Relaxed structures from a DFT study of the ligand transfer F* + HI → I* + HF, which hands I to a top Zn atom (originally bonded to 4 F and 1 O) on fluorinated wurtzite ZnO(10-10), with 11.9 F per nm²

They can include metastable forms and reference structures, such as a clean host or a free molecule. Learned potentials proposed many of the starting structures, and made any amorphous part.

A slab (F32HIO48Zn64), relaxed in r2SCAN+rVV10 with the first 72 atoms held:
146
Lattice="12.232 0 0 -5.4269 10.9622 0 0 0 27.5" pbc="T T F"
F 7.604 2.604 6
F 3.189 5.344 6
F -1.225 8.085 6
F 6.592 10.825 6
F 5.708 0.108 6.566
F 1.293 2.848 6.566
F 9.11 5.589 6.566
F 4.696 8.329 6.566
Zn 0.763 1.065 7.164
Zn 8.58 3.806 7.164
Zn 4.166 6.546 7.164
Zn -0.249 9.287 7.164
Zn 6.806 1.475 7.353
Zn 2.391 4.216 7.353
Zn -2.023 6.957 7.353
Zn 5.794 9.697 7.353
O 2.419 0.333 7.753
O 10.237 3.073 7.753
O 5.822 5.814 7.753
O 1.407 8.554 7.753
F 8.484 0.379 7.923
F 4.069 3.119 7.923
F -0.345 5.86 7.923
F 7.472 8.6 7.923
O 11.643 0.29 8.563
Zn 10.093 1.431 8.645
O 7.228 3.031 8.563
Zn 5.678 4.171 8.645
O 2.813 5.771 8.563
Zn 1.264 6.912 8.645
O -1.601 8.512 8.563
Zn -3.151 9.652 8.645
Zn 3.641 1.34 8.679
Zn -0.774 4.081 8.679
Zn 7.043 6.822 8.679
Zn 2.629 9.562 8.679
F 5.519 0.695 8.988
F 1.105 3.436 8.988
F 8.922 6.176 8.988
F 4.507 8.917 8.988
Zn 12.2 0.006 10.413
Zn 7.785 2.747 10.413
Zn 3.371 5.487 10.413
Zn -1.044 8.228 10.413
O 9.46 1.704 10.505
O 5.045 4.444 10.505
O 0.63 7.185 10.505
O -3.784 9.925 10.505
O 3.331 1.725 10.573
O -1.083 4.466 10.573
O 6.734 7.206 10.573
O 2.319 9.947 10.573
Zn 6.114 0.017 10.766
Zn 1.699 2.757 10.766
Zn -2.716 5.498 10.766
Zn 5.102 8.238 10.766
Zn 9.171 0.023 11.44
Zn 10.832 2.724 11.447
Zn 4.756 2.763 11.44
Zn 0.342 5.504 11.44
Zn 6.417 5.465 11.447
Zn -4.073 8.244 11.44
Zn 2.002 8.205 11.447
Zn -2.412 10.946 11.447
O 0.27 1.677 11.48
O 6.446 1.766 11.519
O 8.087 4.417 11.48
O 2.031 4.507 11.519
O -2.384 7.247 11.519
O 3.673 7.158 11.48
O -0.742 9.898 11.48
O 5.433 9.988 11.519
O 2.489 0.296 13.346
O 8.661 0.391 13.309
Zn 0.799 1.317 13.343
O 10.299 3.033 13.342
O 4.256 3.127 13.32
Zn 8.609 4.059 13.347
O -0.155 5.868 13.307
Zn 4.215 6.812 13.342
O 1.468 8.519 13.34
O 7.647 8.611 13.306
Zn -0.214 9.557 13.347
Zn 6.978 1.411 13.379
Zn 2.579 4.15 13.376
O 5.888 5.765 13.35
Zn -1.833 6.883 13.365
Zn 5.972 9.634 13.376
Zn -0.483 4.107 14.033
Zn 7.319 6.857 14.044
Zn 3.906 1.387 14.085
Zn 2.902 9.6 14.051
O 5.545 0.342 14.222
O 1.146 3.065 14.197
O 8.956 5.822 14.191
O 4.541 8.564 14.213
O 11.683 0.329 14.345
O 7.257 3.075 14.34
O 2.868 5.82 14.324
O -1.579 8.557 14.312
Zn 10.003 1.363 14.421
Zn 1.189 6.842 14.412
Zn -3.255 9.592 14.414
Zn 5.577 4.105 14.455
F -1.081 4.799 15.803
F 6.728 7.528 15.83
F 2.311 10.243 15.841
F 3.315 2.049 15.879
Zn 1.432 2.702 16.105
Zn 9.27 5.436 16.075
Zn 4.844 8.188 16.109
Zn -0.945 8.266 16.146
Zn 0.427 10.929 16.118
Zn 0.09 0.06 16.203
Zn 7.893 2.781 16.194
Zn 3.494 5.544 16.19
O 9.446 1.641 16.268
O 5.026 4.391 16.319
O 0.616 7.151 16.254
O -3.791 9.868 16.274
F 1.778 4.556 16.683
F 6.279 1.737 16.868
F -2.544 7.208 16.865
F 5.286 9.953 16.897
O 8.087 4.437 17.046
O 0.218 1.718 17.067
O 3.619 7.202 17.057
O -0.73 9.872 17.074
Zn 0.169 5.587 17.424
Zn 9.037 0.094 17.476
Zn 8.011 8.294 17.457
Zn 4.609 2.848 17.57
Zn 1.953 7.955 17.597
Zn 10.793 2.447 17.659
Zn 6.436 5.154 17.656
Zn -2.4 10.571 17.655
F -0.945 4.251 18.238
F 3.668 1.323 18.294
F 6.913 6.941 18.262
F 2.518 9.694 18.273
F 9.832 1.235 18.826
F 5.677 3.839 18.843
F 1.036 6.691 18.803
F -3.378 9.375 18.822
H 1.958 5.257 19.699
I 2.408 3.693 19.819

A slab (F32HIO48Zn64), relaxed in r2SCAN+rVV10 with the first 72 atoms held:
146
Lattice="12.232 0 0 -5.4269 10.9622 0 0 0 27.5" pbc="T T F"
F 7.604 2.604 6
F 3.189 5.344 6
F -1.225 8.085 6
F 6.592 10.825 6
F 5.708 0.108 6.566
F 1.293 2.848 6.566
F 9.11 5.589 6.566
F 4.696 8.329 6.566
Zn 0.763 1.065 7.164
Zn 8.58 3.806 7.164
Zn 4.166 6.546 7.164
Zn -0.249 9.287 7.164
Zn 6.806 1.475 7.353
Zn 2.391 4.216 7.353
Zn -2.023 6.957 7.353
Zn 5.794 9.697 7.353
O 2.419 0.333 7.753
O 10.237 3.073 7.753
O 5.822 5.814 7.753
O 1.407 8.554 7.753
F 8.484 0.379 7.923
F 4.069 3.119 7.923
F -0.345 5.86 7.923
F 7.472 8.6 7.923
O 11.643 0.29 8.563
Zn 10.093 1.431 8.645
O 7.228 3.031 8.563
Zn 5.678 4.171 8.645
O 2.813 5.771 8.563
Zn 1.264 6.912 8.645
O -1.601 8.512 8.563
Zn -3.151 9.652 8.645
Zn 3.641 1.34 8.679
Zn -0.774 4.081 8.679
Zn 7.043 6.822 8.679
Zn 2.629 9.562 8.679
F 5.519 0.695 8.988
F 1.105 3.436 8.988
F 8.922 6.176 8.988
F 4.507 8.917 8.988
Zn 12.2 0.006 10.413
Zn 7.785 2.747 10.413
Zn 3.371 5.487 10.413
Zn -1.044 8.228 10.413
O 9.46 1.704 10.505
O 5.045 4.444 10.505
O 0.63 7.185 10.505
O -3.784 9.925 10.505
O 3.331 1.725 10.573
O -1.083 4.466 10.573
O 6.734 7.206 10.573
O 2.319 9.947 10.573
Zn 6.114 0.017 10.766
Zn 1.699 2.757 10.766
Zn -2.716 5.498 10.766
Zn 5.102 8.238 10.766
Zn 9.171 0.023 11.44
Zn 10.832 2.724 11.447
Zn 4.756 2.763 11.44
Zn 0.342 5.504 11.44
Zn 6.417 5.465 11.447
Zn -4.073 8.244 11.44
Zn 2.002 8.205 11.447
Zn -2.412 10.946 11.447
O 0.27 1.677 11.48
O 6.446 1.766 11.519
O 8.087 4.417 11.48
O 2.031 4.507 11.519
O -2.384 7.247 11.519
O 3.673 7.158 11.48
O -0.742 9.898 11.48
O 5.433 9.988 11.519
O 2.482 0.294 13.34
O 8.661 0.39 13.306
Zn 0.799 1.328 13.345
O 10.304 3.036 13.344
O 4.247 3.131 13.308
Zn 8.615 4.056 13.342
O 5.883 5.775 13.343
O -0.157 5.872 13.319
Zn 4.194 6.804 13.347
O 1.471 8.507 13.35
O 7.662 8.61 13.308
Zn -0.209 9.547 13.345
Zn 6.984 1.409 13.375
Zn 2.567 4.154 13.379
Zn -1.837 6.893 13.378
Zn 5.985 9.629 13.368
Zn 3.915 1.377 14.048
Zn 7.33 6.85 14.035
Zn 2.901 9.6 14.046
Zn -0.503 4.124 14.067
O 5.552 0.34 14.209
O 1.133 3.079 14.21
O 8.96 5.807 14.194
O 4.541 8.567 14.19
O 11.669 0.337 14.322
O 7.264 3.071 14.34
O 2.843 5.818 14.341
O -1.551 8.556 14.34
Zn 9.993 1.37 14.416
Zn 5.585 4.105 14.42
Zn -3.23 9.585 14.42
Zn 1.163 6.85 14.455
F 3.32 2.025 15.834
F 6.736 7.541 15.808
F 2.309 10.267 15.834
F -1.093 4.788 15.858
Zn 1.436 2.696 16.104
Zn 9.249 5.429 16.094
Zn 4.856 8.189 16.074
Zn 0.423 10.921 16.103
Zn 0.064 0.067 16.17
Zn 7.895 2.792 16.196
Zn 3.487 5.523 16.194
Zn -0.934 8.276 16.214
O 9.445 1.648 16.269
O 5.033 4.376 16.271
O 0.617 7.139 16.323
O -3.811 9.899 16.257
F -2.635 7.267 16.717
F 1.869 4.466 16.848
F 6.287 1.725 16.891
F 5.273 9.956 16.876
O 3.683 7.178 17.045
O 0.238 1.697 17.072
O 8.047 4.444 17.069
O -0.801 9.944 17.06
Zn 7.98 8.324 17.427
Zn 9.025 0.083 17.465
Zn 4.613 2.825 17.474
Zn 0.211 5.578 17.529
Zn -2.466 10.678 17.621
Zn 10.807 2.412 17.658
Zn 6.385 5.169 17.659
Zn 2.03 7.885 17.665
F 6.899 6.96 18.244
F 3.502 1.475 18.27
F -0.844 4.163 18.294
F 2.517 9.672 18.264
F 9.837 1.201 18.822
F 5.437 3.943 18.825
F 1.337 6.492 18.819
F -3.396 9.418 18.798
I -1.683 7.195 19.934
H -0.789 5.962 20.486

A slab (F31IO48Zn64), relaxed in r2SCAN+rVV10 with the first 72 atoms held:
144
Lattice="12.232 0 0 -5.4269 10.9622 0 0 0 27.5" pbc="T T F"
F 7.604 2.604 6
F 3.189 5.344 6
F -1.225 8.085 6
F 6.592 10.825 6
F 5.708 0.108 6.566
F 1.293 2.848 6.566
F 9.11 5.589 6.566
F 4.696 8.329 6.566
Zn 0.763 1.065 7.164
Zn 8.58 3.806 7.164
Zn 4.166 6.546 7.164
Zn -0.249 9.287 7.164
Zn 6.806 1.475 7.353
Zn 2.391 4.216 7.353
Zn -2.023 6.957 7.353
Zn 5.794 9.697 7.353
O 2.419 0.333 7.753
O 10.237 3.073 7.753
O 5.822 5.814 7.753
O 1.407 8.554 7.753
F 8.484 0.379 7.923
F 4.069 3.119 7.923
F -0.345 5.86 7.923
F 7.472 8.6 7.923
O 11.643 0.29 8.563
Zn 10.093 1.431 8.645
O 7.228 3.031 8.563
Zn 5.678 4.171 8.645
O 2.813 5.771 8.563
Zn 1.264 6.912 8.645
O -1.601 8.512 8.563
Zn -3.151 9.652 8.645
Zn 3.641 1.34 8.679
Zn -0.774 4.081 8.679
Zn 7.043 6.822 8.679
Zn 2.629 9.562 8.679
F 5.519 0.695 8.988
F 1.105 3.436 8.988
F 8.922 6.176 8.988
F 4.507 8.917 8.988
Zn 12.2 0.006 10.413
Zn 7.785 2.747 10.413
Zn 3.371 5.487 10.413
Zn -1.044 8.228 10.413
O 9.46 1.704 10.505
O 5.045 4.444 10.505
O 0.63 7.185 10.505
O -3.784 9.925 10.505
O 3.331 1.725 10.573
O -1.083 4.466 10.573
O 6.734 7.206 10.573
O 2.319 9.947 10.573
Zn 6.114 0.017 10.766
Zn 1.699 2.757 10.766
Zn -2.716 5.498 10.766
Zn 5.102 8.238 10.766
Zn 9.171 0.023 11.44
Zn 10.832 2.724 11.447
Zn 4.756 2.763 11.44
Zn 0.342 5.504 11.44
Zn 6.417 5.465 11.447
Zn -4.073 8.244 11.44
Zn 2.002 8.205 11.447
Zn -2.412 10.946 11.447
O 0.27 1.677 11.48
O 6.446 1.766 11.519
O 8.087 4.417 11.48
O 2.031 4.507 11.519
O -2.384 7.247 11.519
O 3.673 7.158 11.48
O -0.742 9.898 11.48
O 5.433 9.988 11.519
O 2.483 0.29 13.344
O 8.662 0.39 13.307
Zn 0.801 1.324 13.345
O 10.297 3.04 13.343
O 4.249 3.131 13.307
Zn 8.61 4.07 13.349
O 5.882 5.775 13.341
O -0.161 5.874 13.306
Zn 4.197 6.805 13.347
O 1.469 8.514 13.34
O 7.658 8.609 13.31
Zn -0.215 9.546 13.35
Zn 6.985 1.412 13.376
Zn 2.572 4.152 13.375
Zn -1.84 6.892 13.378
Zn 5.978 9.626 13.373
Zn 3.916 1.379 14.048
Zn -0.499 4.123 14.044
Zn 2.903 9.597 14.044
Zn 7.316 6.858 14.051
O 5.551 0.341 14.208
O 1.134 3.081 14.208
O 8.954 5.822 14.211
O 4.54 8.56 14.207
O 11.675 0.334 14.328
O 7.256 3.078 14.336
O 2.842 5.817 14.336
Zn 10 1.367 14.412
Zn 5.577 4.113 14.427
Zn 1.164 6.855 14.432
O -1.551 8.546 14.354
Zn -3.23 9.578 14.423
F 3.324 2.063 15.826
F -1.082 4.841 15.817
F 6.712 7.514 15.833
F 2.294 10.246 15.823
Zn 1.439 2.704 16.101
Zn 9.249 5.45 16.11
Zn 4.835 8.181 16.101
Zn 0.424 10.93 16.104
Zn 0.089 0.042 16.173
Zn 7.896 2.803 16.189
Zn 3.451 5.549 16.198
Zn -0.918 8.274 16.223
O 9.437 1.651 16.26
O 5.004 4.41 16.271
O 0.636 7.13 16.294
O -3.799 9.858 16.265
F 6.274 1.746 16.874
F 1.824 4.489 16.883
F -2.553 7.221 16.887
F 5.277 9.953 16.866
O 8.023 4.461 17.049
O 0.25 1.686 17.057
O 3.608 7.208 17.063
O -0.798 9.947 17.057
Zn 9.04 0.103 17.452
Zn 4.604 2.839 17.466
Zn 0.131 5.563 17.468
Zn 8.01 8.315 17.477
Zn 10.812 2.379 17.649
Zn 6.369 5.182 17.652
Zn 1.981 7.954 17.697
Zn -2.455 10.659 17.66
F -0.995 4.16 18.217
F 3.499 1.482 18.257
F 6.905 6.958 18.266
F 2.517 9.755 18.265
F 9.885 1.168 18.828
F 5.414 3.962 18.82
F -3.428 9.457 18.826
I 0.638 6.911 19.64
